Relaxed surfaces of Ba5P3O12F (P63/m)

Miller indices refer to the conventional cell with roughly a = 10.1 Å, c = 7.7 Å. A slab's termination, or an adsorbate's site, needn't be the most stable one. Unless it was free, the lattice is the bulk crystal's, which may come from another functional.

A (0001) slab (20 Ba, 4 F, 48 O and 12 P atoms), relaxed in r2SCAN+rVV10:
84
Lattice="10.1284 0 0 -5.0642 8.7715 0 0 0 31.248" pbc="T T F"
Ba 5.064 2.924 8.056
O 3.11 0.945 8.621
O 7.755 2.221 8.621
O 4.328 5.606 8.621
O -1.02 4.034 9.833
O 2.081 5.871 9.833
O -1.061 7.638 9.833
P 3.854 0.39 9.855
O 5.26 1.065 9.868
Ba 1.106 2.302 9.94
P 7.864 3.142 9.855
O 3.356 3.683 9.868
O 6.576 4.023 9.868
P 3.475 5.239 9.855
Ba -3.624 6.663 9.94
Ba 2.518 8.578 9.94
F 0 0 9.986
O 3.097 0.835 11.137
O 7.856 2.264 11.137
O 4.239 5.672 11.137
Ba 0 5.848 11.538
Ba 5.064 2.924 11.849
O 0.949 2.933 12.47
O -2.999 6.483 12.47
O 2.05 8.127 12.47
O -1.509 4.764 13.55
O 1.693 5.083 13.55
O -0.184 7.696 13.55
Ba 2.542 0.194 13.713
Ba 8.689 2.104 13.713
P 1.687 3.545 13.686
P -2.838 5.538 13.686
Ba 3.962 6.473 13.713
P 1.151 8.46 13.686
F 0 0 13.848
O 5.944 1.208 13.753
O 3.138 3.02 13.753
O 6.11 4.544 13.753
O 0.911 3.15 14.965
O -2.792 6.408 14.965
O 1.881 7.985 14.965
Ba 0 5.848 15.535
Ba 5.064 2.924 15.713
O 3.183 0.786 16.283
O 7.856 2.364 16.283
O 4.153 5.621 16.283
F 0 0 17.4
Ba 1.103 2.298 17.535
O -1.046 4.227 17.495
O 1.926 5.752 17.495
Ba -3.625 6.667 17.535
O -0.88 7.564 17.495
Ba 2.522 8.577 17.535
P 3.914 0.311 17.562
P 7.902 3.234 17.562
P 3.377 5.226 17.562
O 5.248 1.076 17.698
O 3.372 3.689 17.698
O 6.573 4.007 17.698
O 3.014 0.645 18.778
O 8.063 2.288 18.778
O 4.115 5.839 18.778
Ba 0 5.848 19.399
Ba 5.064 2.924 19.71
O 0.825 3.1 20.111
O -2.792 6.507 20.111
O 1.967 7.936 20.111
F 0 0 21.262
Ba 2.546 0.193 21.308
Ba 8.688 2.108 21.308
Ba 3.958 6.47 21.308
O 6.125 1.133 21.415
O 2.983 2.901 21.415
P 1.589 3.532 21.393
O -1.512 4.748 21.38
O 6.085 4.738 21.415
O 1.708 5.088 21.38
P -2.8 5.629 21.393
O -0.196 7.707 21.38
P 1.211 8.381 21.393
O 0.736 3.165 22.627
O -2.691 6.551 22.627
O 1.955 7.827 22.627
Ba 0 5.848 23.192

A (10-11) slab (20 Ba, 4 F, 48 O and 12 P atoms), relaxed in r2SCAN+rVV10:
84
Lattice="10.1284 0 0 5.0642 11.6865 0 0 0 28.1488" pbc="T T F"
O 4.147 2.272 8.015
Ba 5.902 4.117 8.74
O 1.74 2.5 9.014
F 5.512 6.673 9.144
O 10.344 8.697 9.062
P 3.242 2.408 9.246
Ba 10.52 11.335 9.155
O 11.78 6.546 9.309
Ba 7.763 7.933 9.787
O 6.589 1.959 9.974
P 11.054 7.701 10.013
O 3.493 1.146 10.142
O 3.732 3.659 10.069
O 9.118 2.079 10.218
O 7.733 5.244 10.243
O 12.966 11.54 10.224
Ba 10.399 4.354 10.25
P 7.857 1.34 10.641
O 9.904 7.05 10.853
O 12.046 8.393 10.969
Ba 1.085 0.596 11.082
Ba 3.727 6.334 11.065
O 7.881 10.019 11.325
P 7.285 5.359 11.727
O 10.187 11.051 11.727
O 5.924 4.656 11.915
O 7.126 6.86 12.1
O 7.659 1.398 12.18
Ba 4.942 2.097 12.188
O 11.844 5.168 12.394
P 8.882 10.555 12.384
O 11.149 2.762 12.626
O 8.38 4.739 12.611
F 4.975 10.607 12.613
Ba 12.574 10.319 12.675
O 3.139 0.06 13.103
P 1.731 3.943 13.337
Ba 9.921 6.785 13.427
O 9.208 9.428 13.392
O 4.145 7.396 13.538
O 3.174 3.548 13.699
Ba 6.426 8.975 13.917
Ba 8.767 2.712 14.232
O 12.019 8.138 14.45
O 11.048 4.291 14.611
Ba 5.271 4.902 14.722
O 5.985 2.259 14.757
P 13.462 7.744 14.812
O 12.053 11.626 15.046
F 10.217 1.079 15.536
Ba 2.618 1.368 15.474
O 6.813 6.947 15.538
O 4.044 8.924 15.523
P 6.31 1.132 15.765
O 3.348 6.519 15.754
O 8.067 4.827 16.048
Ba 10.25 9.59 15.961
O 7.533 10.288 15.968
O 9.269 7.031 16.233
O 5.005 0.636 16.422
P 7.908 6.328 16.422
O 7.311 1.668 16.824
Ba 11.466 5.353 17.084
Ba 14.108 11.09 17.067
O 3.147 3.294 17.18
O 5.289 4.636 17.295
P 7.336 10.347 17.508
O 2.227 0.146 17.925
O 7.46 6.442 17.906
Ba 4.794 7.333 17.898
O 6.075 9.607 17.93
O 11.7 10.54 18.006
P 4.139 3.985 18.136
O 11.461 8.028 18.08
O 8.603 9.728 18.175
Ba 7.429 3.754 18.362
O 3.413 5.14 18.84
P 11.951 9.279 18.903
Ba 4.673 0.351 18.994
F 9.68 5.014 19.004
O 4.848 2.989 19.087
O 13.452 9.186 19.135
Ba 9.291 7.57 19.408
O 11.046 9.415 20.134

A (10-10) slab (20 Ba, 4 F, 48 O and 12 P atoms), relaxed in r2SCAN+rVV10 with the first 44 atoms held:
84
Lattice="7.7224 0 0 0 10.1284 0 0 0 33.1592" pbc="T T F"
Ba 5.792 9.022 12.103
Ba 1.931 1.425 12.287
O 1.931 4.162 13.165
O 5.792 4.871 13.333
O 4.536 7.024 13.671
O 7.047 7.024 13.671
P 5.792 6.222 14.085
Ba 1.931 7.597 14.203
F 1.931 0 14.387
F 5.792 0 14.387
Ba 5.792 2.532 14.571
P 1.931 3.906 14.689
O 0.675 3.104 15.104
O 3.186 3.104 15.104
O 1.931 5.258 15.441
O 5.792 5.966 15.61
Ba 5.792 8.704 16.488
Ba 1.931 1.107 16.671
O 0.675 7.956 16.717
O 3.186 7.956 16.717
Ba 3.863 5.064 17.311
Ba 7.721 5.064 17.311
O 4.536 0.932 17.434
O 7.047 0.932 17.434
O 5.792 3.14 17.381
P 1.931 7.914 17.619
P 5.792 1.692 17.921
O 1.931 3.348 18.078
O 1.931 6.587 18.413
O 1.931 9.106 18.603
O 5.792 6.087 18.943
O 5.792 8.606 19.133
O 5.792 1.716 19.468
P 1.931 3.373 19.625
P 5.792 7.279 19.927
O 0.675 4.133 20.112
O 3.186 4.133 20.112
Ba 0.002 0 20.235
Ba 3.86 0 20.235
O 1.931 1.924 20.165
O 4.536 7.237 20.829
O 7.047 7.237 20.829
Ba 5.792 3.958 20.874
Ba 1.931 6.489 21.058
O 0.656 2.706 7.979
O 3.205 2.706 7.979
Ba 1.931 6.051 8.167
O 4.483 6.385 8.627
O 7.1 6.385 8.627
Ba 3.922 0.231 8.706
Ba 7.661 0.231 8.706
P 1.931 2.767 8.807
O 5.792 8.533 8.885
O 1.931 8.592 9.071
P 5.792 6.995 9.159
O 1.931 1.493 9.738
O 1.931 4.014 9.759
O 5.792 1 10.284
O 5.792 3.534 10.422
P 1.931 8.464 10.636
O 5.792 6.794 10.714
O 1.931 6.963 10.996
P 5.792 2.241 11.223
O 0.678 9.18 11.185
O 3.183 9.18 11.185
Ba 3.898 5.051 11.395
Ba 7.685 5.051 11.395
O 4.53 2.162 12.119
O 7.054 2.162 12.119
O 1.931 9.673 21.909
O 5.792 10.088 22.077
O 4.571 2.125 22.632
O 7.013 2.125 22.632
P 5.792 1.208 22.949
Ba 1.931 2.199 22.871
F 1.931 4.658 23.129
F 5.792 5.116 23.323
Ba 5.792 7.777 23.285
O 0.661 8.158 23.445
O 3.201 8.158 23.445
P 1.931 9.027 23.375
O 1.931 0.085 24.344
O 5.792 0.923 24.452
Ba 5.792 3.365 24.881

A (10-10) slab (20 Ba, 4 F, 48 O and 12 P atoms), relaxed in r2SCAN+rVV10 with the first 56 atoms held:
84
Lattice="7.7224 0 0 0 10.1284 0 0 0 35.788" pbc="T T F"
O 4.536 0.932 12.169
O 7.047 0.932 12.169
P 1.931 7.914 12.354
P 5.792 1.692 12.656
O 1.931 3.348 12.814
O 1.931 6.587 13.149
O 1.931 9.106 13.339
O 5.792 6.087 13.678
O 5.792 8.606 13.868
O 5.792 1.716 14.203
P 1.931 3.373 14.36
P 5.792 7.279 14.662
O 0.675 4.133 14.847
O 3.186 4.133 14.847
O 1.931 1.924 14.9
Ba 0.002 0 14.97
Ba 3.86 0 14.97
Ba 5.792 3.958 15.61
O 4.536 7.237 15.564
O 7.047 7.237 15.564
Ba 1.931 6.489 15.794
O 1.931 9.227 16.671
O 5.792 9.935 16.84
O 4.536 1.96 17.177
O 7.047 1.96 17.177
P 5.792 1.158 17.592
Ba 1.931 2.533 17.71
F 1.931 5.064 17.894
F 5.792 5.064 17.894
Ba 5.792 7.596 18.078
P 1.931 8.97 18.196
O 0.675 8.169 18.611
O 3.186 8.169 18.611
O 1.931 0.193 18.948
O 5.792 0.902 19.117
Ba 5.792 3.639 19.994
O 0.675 2.891 20.224
O 3.186 2.891 20.224
Ba 1.931 6.171 20.178
Ba 3.863 0 20.818
Ba 7.721 0 20.818
O 4.536 5.996 20.941
O 7.047 5.996 20.941
O 5.792 8.204 20.888
P 1.931 2.85 21.126
P 5.792 6.756 21.428
O 1.931 8.413 21.585
O 1.931 1.522 21.92
O 1.931 4.042 22.11
O 5.792 1.023 22.449
O 5.792 3.542 22.639
O 5.792 6.78 22.974
P 1.931 8.437 23.132
P 5.792 2.215 23.434
O 0.675 9.197 23.619
O 3.186 9.197 23.619
O 1.931 4.902 8.133
Ba 1.931 7.419 8.976
F 1.931 9.845 9.067
P 1.931 4.239 9.498
O 0.68 3.428 9.886
O 3.181 3.428 9.886
O 1.931 5.48 10.509
Ba 1.931 1.311 11.006
O 0.657 7.963 11.443
O 3.204 7.963 11.443
Ba 5.792 8.91 11.38
Ba 0.004 4.934 12.095
Ba 3.858 4.934 12.095
O 5.792 3.154 12.202
O 1.931 6.975 23.586
Ba 3.865 5.195 23.693
Ba 7.719 5.195 23.693
O 4.518 2.166 24.345
O 7.065 2.166 24.345
Ba 1.931 1.218 24.408
Ba 5.792 8.818 24.782
O 5.792 4.648 25.279
O 4.541 6.701 25.902
O 7.042 6.701 25.902
P 5.792 5.889 26.29
F 5.792 0.284 26.721
Ba 5.792 2.709 26.812
O 5.792 5.227 27.655

A (0001) slab (30 Ba, 6 F, 72 O and 18 P atoms), relaxed in r2SCAN+rVV10 with the first 50 atoms held:
126
Lattice="10.1284 0 0 -5.0642 8.7715 0 0 0 38.9704" pbc="T T F"
O 0.932 3.047 14.949
O -2.891 6.441 14.949
O 1.96 8.055 14.949
Ba 5.064 2.924 15.622
Ba 0 5.848 15.626
O 3.104 0.717 16.299
O 7.956 2.33 16.299
O 4.133 5.725 16.299
F 0 0 17.555
P 3.906 0.302 17.555
O 5.258 1.054 17.555
Ba 1.107 2.284 17.555
P 7.914 3.232 17.555
O 3.348 3.691 17.555
O 6.587 4.026 17.555
O -1.023 4.216 17.555
P 3.373 5.238 17.555
O 1.924 5.778 17.555
Ba -3.639 6.671 17.555
O -0.902 7.549 17.555
Ba 2.533 8.588 17.555
O 3.104 0.717 18.81
O 7.956 2.33 18.81
O 4.133 5.725 18.81
Ba 5.064 2.924 19.487
Ba 0 5.848 19.484
O 0.932 3.047 20.16
O -2.891 6.441 20.16
O 1.96 8.055 20.16
F 0 0 21.416
Ba 2.532 0.184 21.416
O 5.966 1.223 21.416
Ba 8.704 2.1 21.416
O 3.14 2.994 21.416
P 1.692 3.534 21.416
O 6.087 4.555 21.416
O -1.522 4.745 21.416
O 1.716 5.08 21.416
P -2.85 5.54 21.416
Ba 3.958 6.487 21.416
O -0.193 7.717 21.416
P 1.158 8.47 21.416
O 0.932 3.047 22.671
O -2.891 6.441 22.671
O 1.96 8.055 22.671
Ba 5.064 2.924 23.345
Ba 0 5.848 23.348
O 3.104 0.717 24.021
O 7.956 2.33 24.021
O 4.133 5.725 24.021
Ba 5.064 2.924 8.036
O 3.096 0.922 8.615
O 7.782 2.221 8.615
O 4.314 5.629 8.615
P 3.855 0.384 9.848
O 5.261 1.065 9.835
P 7.868 3.147 9.848
O 3.356 3.683 9.835
O -1.021 4.044 9.848
O 6.576 4.024 9.835
P 3.469 5.24 9.848
O 2.073 5.866 9.848
O -1.052 7.634 9.848
Ba 1.102 2.306 9.934
Ba -3.619 6.664 9.934
Ba 2.516 8.573 9.934
F 0 0 9.989
O 3.111 0.844 11.133
O 7.842 2.272 11.133
O 4.24 5.655 11.133
Ba 0 5.848 11.593
Ba 5.064 2.924 11.812
O 0.934 3.009 12.445
O -2.926 6.458 12.445
O 1.991 8.076 12.445
F 0 0 13.715
Ba 2.54 0.188 13.704
O 5.943 1.209 13.71
Ba 8.695 2.106 13.704
O 3.14 3.02 13.71
P 1.684 3.54 13.692
O 6.11 4.542 13.71
O -1.503 4.772 13.651
O 1.683 5.084 13.651
P -2.84 5.543 13.692
Ba 3.957 6.477 13.704
O -0.18 7.687 13.651
P 1.156 8.46 13.692
F 0 0 25.256
P 3.908 0.312 25.278
O 5.244 1.085 25.319
Ba 1.107 2.294 25.266
P 7.904 3.229 25.278
O 3.382 3.688 25.319
O 6.567 3.999 25.319
O -1.046 4.229 25.26
P 3.38 5.231 25.278
O 1.925 5.751 25.26
Ba -3.631 6.665 25.266
O -0.879 7.563 25.26
Ba 2.524 8.584 25.266
O 3.073 0.695 26.525
O 7.99 2.314 26.525
O 4.13 5.763 26.525
Ba 0 5.848 27.158
Ba 5.064 2.924 27.378
O 0.824 3.116 27.837
O -2.778 6.5 27.837
O 1.953 7.927 27.837
F 0 0 28.981
Ba 2.548 0.198 29.037
Ba 8.683 2.107 29.037
Ba 3.962 6.466 29.037
O 6.116 1.138 29.123
O 2.992 2.906 29.123
P 1.595 3.531 29.123
O -1.512 4.748 29.135
O 6.085 4.728 29.123
O 1.708 5.088 29.135
P -2.804 5.625 29.123
O -0.197 7.707 29.135
P 1.209 8.387 29.123
O 0.75 3.142 30.355
O -2.718 6.551 30.355
O 1.968 7.85 30.355
Ba 0 5.848 30.934
